Relaxed structures: I4/mmm Ba4As2O(110) on P63mc CdSe(10-10)

2 cells of Ba4As2O(110) on 4 of CdSe(10-10), with [1-10] along [0001]; the film is strained by +0.4% and −3.0% in the plane and +1.3% along its normal. The learned potential PET-MAD placed the film on the substrate, for up to three pairs of terminations. DFT then relaxed up to 6 Å on each side of the interface, with the rest of the substrate held and the rest of the film rigid, and the same atoms of each slab alone.

The interface (28 As, 56 Ba, 48 Cd, 14 O and 48 Se atoms), relaxed in r2SCAN+rVV10:
194
Lattice="0 7.0487 0 -17.3138 0 0 0 0 60.48" pbc="T T F"
Se -15.15 4.154 6.712
Se -10.822 4.154 6.712
Se -6.494 4.154 6.712
Se -2.165 4.154 6.712
Cd -15.146 6.536 7.549
Cd -10.818 6.536 7.549
Cd -6.49 6.536 7.549
Cd -2.161 6.536 7.549
Cd -12.985 3.524 8.061
Cd -8.657 3.524 8.061
Cd -4.328 3.524 8.061
Cd 0 3.524 8.061
Se -12.984 0.805 8.18
Se -8.656 0.805 8.18
Se -4.327 0.805 8.18
Se 0.001 0.805 8.18
Se -12.986 4.354 10.614
Se -8.658 4.354 10.614
Se -4.329 4.354 10.614
Se -0.001 4.354 10.614
Cd -12.985 7.003 10.7
Cd -8.656 7.003 10.7
Cd -4.328 7.003 10.7
Cd 0.001 7.003 10.7
Se -15.15 0.87 11.892
Se -10.821 0.87 11.892
Se -6.493 0.87 11.892
Se -2.164 0.87 11.892
Cd -15.15 3.523 11.892
Cd -10.821 3.523 11.892
Cd -6.493 3.523 11.892
Cd -2.164 3.523 11.892
Se -15.15 4.394 14.391
Se -10.821 4.394 14.391
Se -6.493 4.394 14.391
Se -2.164 4.394 14.391
Cd -15.15 7.047 14.391
Cd -10.821 7.047 14.391
Cd -6.493 7.047 14.391
Cd -2.164 7.047 14.391
Se -12.985 0.87 15.641
Se -8.657 0.87 15.641
Se -4.329 0.87 15.641
Se 0 0.87 15.641
Cd -12.985 3.523 15.641
Cd -8.657 3.523 15.641
Cd -4.329 3.523 15.641
Cd 0 3.523 15.641
Se -12.985 4.394 18.14
Se -8.657 4.394 18.14
Se -4.329 4.394 18.14
Se 0 4.394 18.14
Cd -12.985 7.047 18.14
Cd -8.657 7.047 18.14
Cd -4.329 7.047 18.14
Cd 0 7.047 18.14
Se -15.15 0.87 19.389
Se -10.821 0.87 19.389
Se -6.493 0.87 19.389
Se -2.164 0.87 19.389
Cd -15.15 3.523 19.389
Cd -10.821 3.523 19.389
Cd -6.493 3.523 19.389
Cd -2.164 3.523 19.389
Se -15.15 4.394 21.888
Se -10.821 4.394 21.888
Se -6.493 4.394 21.888
Se -2.164 4.394 21.888
Cd -15.15 7.047 21.888
Cd -10.821 7.047 21.888
Cd -6.493 7.047 21.888
Cd -2.164 7.047 21.888
Se -12.979 0.985 23.013
Se -8.656 0.857 23.147
Se -4.326 0.859 23.068
Se -0.01 0.857 23.097
Cd -17.275 3.503 23.1
Cd -4.322 3.515 23.077
Cd -8.707 3.531 23.154
Cd -12.993 3.653 23.335
Cd -12.947 0.096 25.441
Cd -4.246 6.821 25.464
Se -17.176 4.311 25.605
Cd -8.839 6.934 25.626
Cd -17.238 6.961 25.581
Se -4.352 4.137 25.708
Se -8.833 4.253 25.745
Cd -6.677 2.851 25.814
Se -12.991 4.426 25.863
Cd -1.984 2.943 25.953
Se -6.478 0.461 26.714
Se -15.141 0.911 26.773
Se -2.152 0.556 26.861
Se -10.861 0.86 26.98
Cd -15.259 3.526 27.468
Cd -10.877 3.517 27.599
Ba -13.132 6.148 28.678
Ba -4.439 2.04 28.776
Ba -7.089 4.904 29.339
As -15.732 4.38 29.886
Ba -16.308 0.868 29.961
O -4.745 4.215 30.055
As -10.577 4.392 30.063
O -13.739 0.743 30.333
Ba -9.977 0.972 30.384
As -6.928 0.884 30.575
Ba -1.702 4.406 30.59
As -2.148 1.07 30.774
Ba -13.289 2.811 31.623
Ba -4.55 6.227 31.936
Ba -4.913 2.799 32.254
Ba -13.38 6.35 32.321
Ba -9.958 4.268 33.619
As -10.842 0.86 33.719
O -13.554 4.291 33.803
O -4.83 0.808 33.891
Ba -1.438 0.844 33.927
As -2.15 4.397 33.902
Ba -7.489 0.706 34.108
As -15.54 0.833 34.088
Ba -16.15 4.252 34.176
As -6.911 4.399 34.232
Ba -13.083 2.575 35.734
Ba -4.427 2.575 35.738
Ba -13.084 6.1 35.738
Ba -4.426 6.1 35.734
Ba -16.133 0.838 37.574
O -13.091 0.816 37.576
Ba -10.039 0.784 37.576
As -6.789 0.833 37.574
As -2.067 0.784 37.574
As -10.724 4.308 37.574
O -4.434 4.34 37.576
Ba -1.383 4.308 37.576
As -15.446 4.357 37.574
Ba -7.476 4.362 37.574
Ba -13.084 2.575 39.418
Ba -4.426 2.575 39.413
Ba -13.083 6.1 39.413
Ba -4.427 6.1 39.418
As -15.446 0.833 41.254
As -10.724 0.784 41.254
Ba -7.476 0.838 41.254
O -4.434 0.816 41.256
Ba -1.383 0.784 41.255
O -13.091 4.34 41.256
Ba -10.039 4.308 41.255
As -2.067 4.308 41.254
Ba -16.133 4.362 41.254
As -6.789 4.357 41.254
Ba -13.083 2.575 43.093
Ba -4.427 2.575 43.097
Ba -13.084 6.1 43.097
Ba -4.426 6.1 43.093
Ba -16.133 0.838 44.933
O -13.091 0.816 44.935
Ba -10.039 0.784 44.934
As -6.789 0.833 44.933
As -2.067 0.784 44.933
As -10.724 4.308 44.933
O -4.434 4.34 44.935
Ba -1.383 4.308 44.934
As -15.446 4.357 44.933
Ba -7.476 4.362 44.933
Ba -13.084 2.575 46.776
Ba -4.426 2.575 46.772
Ba -13.083 6.1 46.772
Ba -4.427 6.1 46.776
Ba -7.419 0.792 48.525
As -15.471 0.852 48.518
Ba -16.076 4.316 48.525
As -6.814 4.377 48.518
Ba -1.384 0.793 48.564
As -10.735 0.876 48.573
Ba -10.041 4.318 48.564
As -2.078 4.401 48.573
O -4.631 0.764 48.655
O -13.288 4.288 48.655
Ba -4.449 2.747 50.218
Ba -13.106 6.271 50.218
Ba -13.13 2.7 50.728
Ba -4.473 6.224 50.728
Ba -16.075 0.934 52.04
Ba -10.058 0.939 51.977
As -6.921 0.929 51.972
As -2.077 0.998 51.985
As -15.578 4.453 51.972
As -10.734 4.523 51.985
Ba -7.418 4.458 52.04
Ba -1.401 4.463 51.977
O -13.445 0.542 52.391
O -4.788 4.066 52.391
Ba -4.569 2.137 53.79
Ba -13.226 5.661 53.79

The strained slab of I4/mmm Ba4As2O(110) alone (28 As, 56 Ba and 14 O atoms), relaxed in r2SCAN+rVV10:
98
Lattice="0 7.0487 0 -17.3138 0 0 0 0 38.4" pbc="T T F"
Ba -4.309 2.142 6.665
Ba -12.964 5.668 6.665
O -12.767 0.538 8.07
O -4.112 4.061 8.07
As -1.923 0.937 8.445
As -10.578 4.462 8.444
Ba -16.091 0.893 8.544
Ba -10.091 0.879 8.473
As -6.798 1.004 8.454
Ba -7.432 4.418 8.544
Ba -1.436 4.403 8.472
As -15.456 4.53 8.453
Ba -13.03 2.693 9.683
Ba -4.374 6.216 9.686
Ba -4.404 2.733 10.241
Ba -13.06 6.258 10.241
O -4.221 0.744 11.787
O -12.877 4.268 11.786
As -10.678 0.834 11.933
Ba -7.44 0.772 11.901
Ba -1.457 0.752 11.932
As -15.439 0.875 11.892
Ba -16.097 4.296 11.9
Ba -10.114 4.276 11.931
As -6.782 4.399 11.894
As -2.021 4.358 11.932
Ba -13.075 2.562 13.679
Ba -4.419 2.562 13.683
Ba -13.076 6.087 13.683
Ba -4.418 6.086 13.679
Ba -16.124 0.824 15.519
O -13.083 0.803 15.521
Ba -10.031 0.771 15.521
As -6.78 0.82 15.519
As -2.059 0.771 15.519
As -15.437 4.344 15.519
As -10.716 4.295 15.519
Ba -7.467 4.349 15.519
O -4.426 4.327 15.521
Ba -1.374 4.295 15.521
Ba -13.076 2.562 17.363
Ba -4.418 2.562 17.358
Ba -13.075 6.086 17.358
Ba -4.419 6.087 17.363
As -15.437 0.82 19.198
As -10.716 0.771 19.198
Ba -7.467 0.824 19.198
O -4.426 0.803 19.201
Ba -1.374 0.771 19.2
Ba -16.124 4.349 19.198
O -13.083 4.327 19.201
Ba -10.031 4.295 19.2
As -6.78 4.344 19.198
As -2.059 4.295 19.198
Ba -13.075 2.562 21.038
Ba -4.419 2.562 21.042
Ba -13.076 6.087 21.042
Ba -4.418 6.086 21.038
Ba -16.124 0.824 22.878
O -13.083 0.803 22.88
Ba -10.031 0.771 22.879
As -6.78 0.82 22.878
As -2.059 0.771 22.878
As -15.437 4.344 22.878
As -10.716 4.295 22.878
Ba -7.467 4.349 22.878
O -4.426 4.327 22.88
Ba -1.374 4.295 22.879
Ba -13.076 2.562 24.721
Ba -4.418 2.562 24.717
Ba -13.075 6.086 24.717
Ba -4.419 6.087 24.721
As -15.463 0.839 26.463
Ba -7.411 0.778 26.47
Ba -1.375 0.78 26.509
As -10.726 0.863 26.518
Ba -16.068 4.303 26.47
Ba -10.032 4.305 26.509
As -6.806 4.363 26.463
As -2.069 4.387 26.518
O -4.623 0.751 26.6
O -13.28 4.275 26.6
Ba -4.441 2.734 28.163
Ba -13.098 6.258 28.163
Ba -13.122 2.686 28.673
Ba -4.465 6.211 28.673
Ba -10.05 0.926 29.922
As -6.912 0.915 29.916
As -2.069 0.985 29.93
As -15.569 4.44 29.916
As -10.726 4.509 29.93
Ba -1.393 4.45 29.922
Ba -16.067 0.92 29.985
Ba -7.41 4.445 29.985
O -13.437 0.528 30.336
O -4.78 4.053 30.336
Ba -4.561 2.124 31.735
Ba -13.218 5.648 31.735
